Relaxed structures from a DFT study of an O vacancy near the interface of amorphous Al2O3 on amorphous In3GaZn2O8

They can include metastable forms and reference structures, such as a clean host or a free molecule. Learned potentials proposed many of the starting structures, and made any amorphous part.

A periodic cell (Al104Ga20In60O315Zn40, charge +2), relaxed in HSE06:
539
Lattice="11 11 0 -11 11 0 0 0 26.1985" pbc="T T T"
O 0.296 10.132 0.113
O -3.447 9.454 0.199
O 0.321 21.117 0.225
O 7.491 9.513 0.305
In -2.826 14.545 0.299
In -2.716 3.502 0.372
O -5.44 7.146 0.634
In 2.578 14.814 0.605
In 2.623 3.697 0.731
O 5.496 7.271 0.674
Zn -7.421 11.269 0.743
Zn 3.566 11.436 0.701
Zn -4.066 11.196 0.821
Zn 6.812 11.256 0.805
O -1.854 5.21 0.991
Ga -5.232 5.285 1.078
In 3.402 7.5 1.099
O 1.294 7.848 1.096
In -1.602 9.162 1.057
O -5.036 14.144 1.09
O -1.769 16.12 1.098
Ga -5.285 16.373 1.05
In 3.481 18.476 1.098
In -0.062 6.227 1.182
O 6.014 14.217 1.177
O 1.33 18.805 1.159
In -1.661 20.202 1.153
In -0.087 17.287 1.309
Zn -0.136 13.441 1.419
O 3.884 16.209 1.445
O 3.85 5.277 1.469
Zn 0.068 2.235 1.589
O 3.3 9.745 1.591
O -1.798 2.273 1.728
O -7.691 9.633 1.745
O -1.967 13.268 1.669
Zn 1.369 9.844 1.87
O -7.579 12.927 1.85
Zn -9.637 9.738 1.994
O 3.382 13.027 1.954
O -1.543 7.537 2.36
O 0.776 11.796 2.436
O 1.181 14.564 2.407
O -1.624 18.528 2.439
O 1.364 3.397 2.462
O -5.09 11.043 2.453
O 5.792 11.161 2.514
O -2.148 10.513 2.583
O -10.091 11.676 2.626
O 8.864 10.549 2.679
O -4.431 5.678 2.798
Zn -2.48 5.672 2.757
In -5.598 13.05 2.753
In 5.372 13.218 2.833
O -4.543 16.673 2.792
Zn -2.578 16.677 2.759
O -7.097 7.277 3.148
O 3.705 7.485 3.235
Ga 1.984 13.003 3.168
O 0.528 6.248 3.27
In 4.498 9.505 3.283
Zn 4.17 5.092 3.442
Ga -8.645 12.664 3.417
Ga -0.664 11.076 3.495
Zn -2.125 13.689 3.525
Zn 4.179 16.275 3.465
O 0.53 17.465 3.528
Zn -2.13 2.644 3.569
In -6.696 9.465 3.589
O 0.293 9.463 3.561
Ga 10.385 11.045 3.59
O 0.231 20.37 3.678
O -1.532 4.427 4.032
Ga -0.604 7.696 3.994
O -3.815 12.912 3.962
O 7.137 12.939 4.014
O -1.581 15.471 4.048
O 6.269 8.87 4.071
Ga -0.823 18.705 4.15
In 0.679 4.324 4.227
Zn 2.141 6.997 4.217
O -4.814 8.903 4.236
In -3.693 10.667 4.183
O -7.428 11.393 4.25
O -6.228 14.423 4.157
In 7.325 10.673 4.259
O 4.781 14.606 4.276
In 0.607 15.473 4.33
Zn 2.284 18.103 4.254
In -4.412 6.914 4.626
In 6.475 6.899 4.632
O -0.955 12.466 4.603
O -0.967 1.444 4.663
O 3.296 10.423 4.696
O 2.728 5.239 4.789
O 2.615 16.253 4.811
O 1.83 13.5 4.901
O 1.819 2.531 4.981
O -2.166 7.233 5.043
Zn 1.568 9.633 5.141
O -2.449 18.099 5.069
O -8.058 8.689 5.215
O 0.758 7.81 5.42
Zn 1.179 20.44 5.431
O -2.06 10.115 5.64
In -4.673 13.85 5.612
O -3.969 5.043 5.699
O 8.852 10.126 5.716
In 6.337 13.865 5.702
O -4.165 15.988 5.706
O -0.149 19.028 5.913
O 6.329 11.354 6.03
Zn -6.657 11.532 6.018
O -4.602 11.476 6.006
In -1.888 4.909 6.089
Zn 4.332 11.297 6.068
In 3.192 14.815 6.125
In -2.05 15.964 6.099
O 0.246 4.845 6.213
O -5.8 6.902 6.216
In 3.078 3.877 6.254
O 5.128 6.947 6.267
O 0.084 15.823 6.308
In -1.805 12.024 6.503
Zn 1.252 12.515 6.54
O 4.505 13.223 6.538
Zn 1.211 1.567 6.593
In 9.257 11.999 6.577
O -6.459 13.42 6.635
O -2.86 2.901 6.77
O 1.249 10.562 6.78
O -2.86 13.929 6.761
In -2.084 8.405 6.905
O -9.937 10.639 6.897
Zn 0.584 6.569 6.978
In -2.099 19.375 6.967
In -7.075 8.232 7.079
Zn 0.392 17.533 7.098
Zn -5.06 5.488 7.294
Zn -5.156 16.409 7.328
O -0.371 2.158 7.478
In 4.146 8.147 7.495
O -0.319 12.913 7.518
O -1.444 6.438 7.597
O -6.667 10.271 7.56
O 4.344 10.194 7.748
O 2.162 13.838 7.708
O -1.652 17.379 7.686
O 2.16 2.812 7.818
O 2 7.747 7.894
O -3.833 8.694 7.934
O 1.814 18.73 7.856
In -4.549 10.74 8.005
O 4.28 15.635 8.003
O 4.157 4.769 8.123
In 6.498 10.743 8.074
O 7.175 8.708 8.151
Ga 1.07 9.437 8.169
Ga 0.946 20.421 8.243
O -2.612 11.502 8.417
O 8.424 11.54 8.466
O -0.692 9.002 8.626
In -6.964 13.529 8.728
In 4.03 13.51 8.654
O -0.794 20.05 8.79
O -4.086 4.86 8.889
O -5.023 12.696 8.939
O 5.999 12.738 8.877
In -3.219 13.767 8.863
In 7.822 13.798 8.876
O -4.183 15.791 8.945
In 0.39 14.002 9.083
In 0.399 2.997 9.166
Zn -2.262 5.614 9.213
O -6.603 7.988 9.172
Zn -2.387 16.582 9.293
O 4.519 8.054 9.535
O -1.526 3.857 9.732
O -1.548 14.82 9.692
In -4.443 8.109 9.838
O -9.143 9.606 9.837
O 1.849 9.645 9.838
In -7.009 10.051 9.834
Zn 2.293 18.477 9.805
Zn 2.235 7.531 9.92
In 3.989 10.151 9.98
O -7.657 12.007 9.971
O 3.253 12.088 9.976
In 4.84 16.189 10.006
In 4.847 5.213 10.106
O -4.897 10.131 10.144
In 6.657 8.262 10.194
O -0.052 1.253 10.304
Ga -0.834 8.068 10.277
O 6.111 10.334 10.264
In -1.777 11.138 10.258
In 9.281 11.123 10.293
O 1.811 3.778 10.436
O -2.48 7.214 10.351
O -0.146 12.339 10.373
O 1.813 14.752 10.373
Ga -0.826 19.027 10.371
O -2.469 18.162 10.485
O 0.507 6.914 10.652
Zn -9.398 11.414 10.666
Zn 1.494 11.443 10.666
O 4.628 14.247 10.666
O -6.399 14.252 10.729
O 0.555 17.898 10.653
Zn -5.067 12.649 10.947
Zn 5.978 12.614 10.905
O -3.054 12.702 10.906
O 7.987 12.728 10.903
O 3.234 17.284 11.025
O 3.192 6.317 11.087
O -4.989 6.5 11.107
O 6.033 6.437 11.27
O -1.137 9.524 11.462
Ga 2.997 13.779 11.531
O -1.178 20.5 11.531
Ga -8.023 13.832 11.61
In 1.437 16.305 11.849
In -1.82 3.025 11.94
In 1.406 5.334 11.887
In -1.74 13.952 11.874
O -7.273 9.506 12.001
Zn -3.144 6.452 12.126
O 3.726 9.567 12.067
Zn -3.104 17.317 12.208
In -6.52 7.452 12.288
In 4.486 7.491 12.294
O 2.099 12.331 12.301
O -8.887 12.352 12.309
O -0.145 15.014 12.439
O -0.163 4.007 12.464
O -3.058 4.601 12.635
O 6.274 8.63 12.575
O -3.03 15.472 12.636
O -4.789 8.521 12.73
O -5.653 12.199 12.706
O 5.332 12.281 12.691
Zn -5.503 10.31 12.823
Zn 5.501 10.393 12.822
O 2.918 15.098 12.825
O 2.904 4.148 12.88
O -0.982 1.411 13.29
Ga -1.072 8.989 13.28
O -0.963 12.404 13.306
Ga -1.095 19.963 13.321
O -2.304 7.622 13.47
O -2.335 18.581 13.52
Ga 0.842 1.451 13.595
In -8.547 9.427 13.642
Ga 0.86 12.461 13.611
O 0.625 8.399 13.732
In 2.462 9.464 13.695
O 0.604 19.375 13.738
O 0.877 5.69 14.02
O 3.445 7.56 14.019
O 0.909 16.668 14.024
O 3.396 18.508 13.999
Al -0.041 4.233 14.192
Ga -5.087 13.016 14.223
Ga 5.887 13.106 14.204
Al -0.044 15.231 14.167
Al -3.483 4.254 14.309
O -5.309 14.858 14.267
O 5.676 14.941 14.274
Al -3.467 15.181 14.32
Zn 3.871 4.465 14.408
O 7.707 13.445 14.431
Zn 3.821 15.498 14.377
O -9.659 10.949 14.539
O -3.286 13.388 14.504
In -3.876 8.502 14.597
In 7.097 8.507 14.565
O 1.352 10.977 14.585
O 0.933 2.882 14.746
O 6.305 10.425 14.675
O -4.641 10.451 14.687
O -1.57 9.946 14.812
O 9.402 9.948 14.818
O 0.924 13.892 14.76
Al 0.736 7.11 14.957
O -1.56 15.501 15.036
Al 0.735 18.088 14.957
O -1.557 4.502 15.071
In -1.833 12.084 15.228
In 9.138 12.104 15.205
O -3.715 5.728 15.379
O -3.73 16.689 15.364
O -7.95 9.377 15.708
O 3.053 9.39 15.752
O 4.051 5.779 15.924
O -0.804 7.274 15.86
Al -7.375 7.631 15.851
Al 3.638 7.641 15.868
O -5.391 7.682 15.949
O 5.622 7.688 15.939
O -5.745 12.566 15.945
O 5.241 12.593 15.914
O 4.033 16.774 15.918
O -0.813 18.26 15.855
Al -2.03 5.986 15.983
Al -2.041 16.968 15.958
O 1.92 6.89 16.212
Al -9.191 10.526 16.245
O 1.905 17.889 16.227
O 3.013 3.536 16.286
Al -1.243 8.981 16.3
Al 1.816 10.544 16.288
Al -4.84 11.063 16.302
Al 6.125 11.075 16.281
O 2.992 14.541 16.297
Al -1.252 19.969 16.296
Al -5.246 5.861 16.399
Al 5.768 5.86 16.408
Al 1.219 2.652 16.51
Al 1.206 13.661 16.525
O -2.929 8.479 16.615
O 8.061 8.494 16.61
O -0.627 2.08 16.683
Al 2.377 5.203 16.701
O -0.626 13.084 16.718
Al 2.361 16.204 16.711
O -3.161 11.404 16.804
O 7.803 11.436 16.766
O 0.275 9.742 16.941
O -8.965 12.142 16.867
O 2.041 12.163 16.9
O 0.272 20.727 16.92
O 0.645 4.333 17.029
Al -6.455 13.876 16.953
Al 4.529 13.885 16.956
O 0.624 15.332 17.069
O -5.268 15.192 17.244
O 5.727 15.194 17.23
Al -1.233 3.602 17.384
O -5.506 9.853 17.398
O 5.484 9.866 17.394
Al -1.231 14.602 17.434
Al -4.473 8.281 17.487
Al 6.53 8.299 17.487
O -2.123 16.179 17.541
O -2.112 5.187 17.558
O 8.033 13.913 17.823
O -7.165 7.765 17.857
O 3.845 7.77 17.871
O -2.967 13.908 17.859
O -4.388 6.421 17.97
O -4.387 17.432 17.974
Al -3.744 4.482 18.118
Al -3.74 15.48 18.134
O -8.427 10.266 18.204
O 2.573 10.283 18.229
Al -6.93 9.419 18.323
Al 4.07 9.428 18.339
Al -3.093 12.249 18.347
Al 7.898 12.255 18.329
O -6.821 13.039 18.439
O 2.53 5.325 18.455
O 4.194 13.051 18.452
O 2.516 16.327 18.462
Al 0.818 9.647 18.679
Al -8.483 12.14 18.693
Al 2.528 12.164 18.72
Al 0.812 20.636 18.656
O 1.416 2.596 18.787
O 1.405 13.601 18.823
Al 2.688 6.987 18.948
Al 2.681 17.99 18.938
Al 1.083 4.395 19.073
Al 1.078 15.401 19.102
O -0.807 3.521 19.179
O 1.311 8.029 19.166
O -4.196 8.566 19.242
O 6.799 8.581 19.245
O -4.549 11.64 19.167
O 6.458 11.641 19.17
O -0.827 14.529 19.238
O 1.297 19.02 19.162
O -0.864 9.117 19.272
O 9.314 11.91 19.343
O -0.869 20.119 19.268
O 0.023 5.782 19.447
O -1.691 11.916 19.379
Al -0.128 1.878 19.52
O -10.225 11.232 19.54
O 0.009 16.776 19.514
O 0.762 11.237 19.572
Al -0.132 12.882 19.553
Al -3.802 6.838 19.691
Al -3.81 17.856 19.695
O -3.514 4.776 19.874
Al -0.354 7.465 19.907
Al -5.964 12.574 19.938
O -3.529 15.782 19.897
Al -0.359 18.475 19.93
Al -1.579 5.068 19.956
O -2.093 6.838 20.048
Al 5.058 12.585 19.964
Al -1.597 16.081 20.027
O -6.491 9.403 20.121
O 4.508 9.412 20.137
O -2.105 17.85 20.063
Al 9.452 10.386 20.244
Al -4.646 10.03 20.266
Al 6.355 10.042 20.285
Al -1.541 10.379 20.252
O -7.673 11.904 20.387
O 3.335 11.928 20.403
O 3.415 17.817 20.528
O 3.401 6.823 20.553
O 1.808 4.349 20.911
O -5.086 6.432 20.87
O 5.9 6.451 20.875
O -5.166 13.904 20.945
O 1.812 15.347 20.907
O 5.895 13.882 20.954
O -3.053 10.222 21.057
O 7.949 10.255 21.064
O 0.429 1.933 21.258
Al -6.207 7.801 21.267
Al 4.796 7.83 21.282
O 0.409 12.942 21.295
Al -4.929 15.708 21.322
Al 6.123 15.681 21.309
Al -10.067 11.219 21.433
O -5.455 11.415 21.38
O 5.546 11.419 21.397
O -8.948 9.849 21.547
Al -7.238 10.503 21.456
Al 3.767 10.535 21.482
Al 0.922 11.226 21.463
O -1.164 4.652 21.639
Al 2.909 5.538 21.645
O 0.135 7.453 21.619
O 2.055 9.87 21.555
Al 2.926 16.533 21.622
O 0.13 18.476 21.643
O -0.617 10.429 21.728
O 10.391 10.437 21.712
O -1.27 15.714 21.748
O -4.881 8.82 21.947
O 6.137 8.845 21.965
Al 1.343 3.126 22.091
Al 1.342 14.144 22.101
O 4.323 4.63 22.244
Al -4.619 12.765 22.248
O 4.344 15.61 22.188
Al 6.483 12.747 22.283
Al 1.683 8.182 22.37
Al 1.677 19.189 22.396
Al 0.097 5.779 22.521
O -7.395 8.288 22.577
O 3.599 8.312 22.574
Al -3.468 9.529 22.613
Al 7.531 9.613 22.648
Al 0.116 16.816 22.573
O -2.929 13.206 22.703
O 8.143 13.321 22.696
O -3.833 4.871 22.824
O 1.863 6.339 22.813
O -3.893 15.844 22.848
O 1.899 17.354 22.792
Al -2.332 14.942 22.931
Al -2.191 4.11 22.983
O -8.259 13.429 22.998
O 2.741 13.456 22.991
O -7.046 10.913 23.263
O 3.936 10.96 23.308
O 0.652 15.118 23.346
O 0.651 4.072 23.369
O -2.053 8.866 23.436
Al -0.593 9.978 23.401
O -10.016 11.444 23.402
O 0.976 11.451 23.43
Al -0.579 21.031 23.4
Al -6.905 14.432 23.533
Al 4.117 14.44 23.498
O -2.047 19.938 23.469
O -4.002 10.978 23.606
O 7.025 11.122 23.574
O -5.474 13.388 23.691
O 5.557 13.418 23.681
O -1.195 5.892 23.77
O 0.713 8.829 23.829
Al -8.375 11.861 23.844
Al 2.607 11.92 23.871
O 0.702 19.849 23.886
O -0.895 17.062 23.988
O -6.057 6.384 24.117
O 5.006 6.512 24.123
Al -4.499 5.735 24.234
Al -6.924 7.849 24.2
Al 4.118 7.965 24.202
Al -2.714 12.205 24.194
Al 8.478 12.468 24.24
Al -5.65 10.71 24.327
Al 5.388 10.863 24.325
Al -4.457 16.817 24.25
Al -1.802 7.368 24.4
O -1.254 11.288 24.499
O 9.8 11.327 24.541
Al -1.738 18.467 24.467
O -1.662 3.372 24.606
O -1.784 14.622 24.588
O -3.491 7.088 24.831
O -5.677 9.029 24.814
O 5.357 9.16 24.805
O -3.449 18.177 24.85
Al -0.069 15.072 24.932
Al 0.074 3.799 24.988
Al 0.511 0.582 25.314
O 2.78 8.078 25.32
Al 0.436 11.699 25.262
O -7.03 14.376 25.317
O 3.983 14.424 25.29
O 2.768 19.029 25.349
O -8.669 11.566 25.51
O -4.453 4.567 25.566
Al 1.003 8.505 25.578
O 2.259 11.791 25.551
O -3.604 12.749 25.609
Al -5.409 13.466 25.606
Al 5.689 13.662 25.581
Al 0.995 19.496 25.647
O 7.436 12.801 25.654
O 0.267 13.42 25.726
O -4.423 15.77 25.664
O 0.435 2.273 25.844
O -0.764 7.772 25.777
Al -4.488 8.182 25.818
Al 6.493 8.252 25.823
O -5.848 11.674 25.801
O 5.169 11.817 25.82
O -0.804 18.866 25.918
O 0.957 4.838 26.135
O 0.933 15.955 26.14
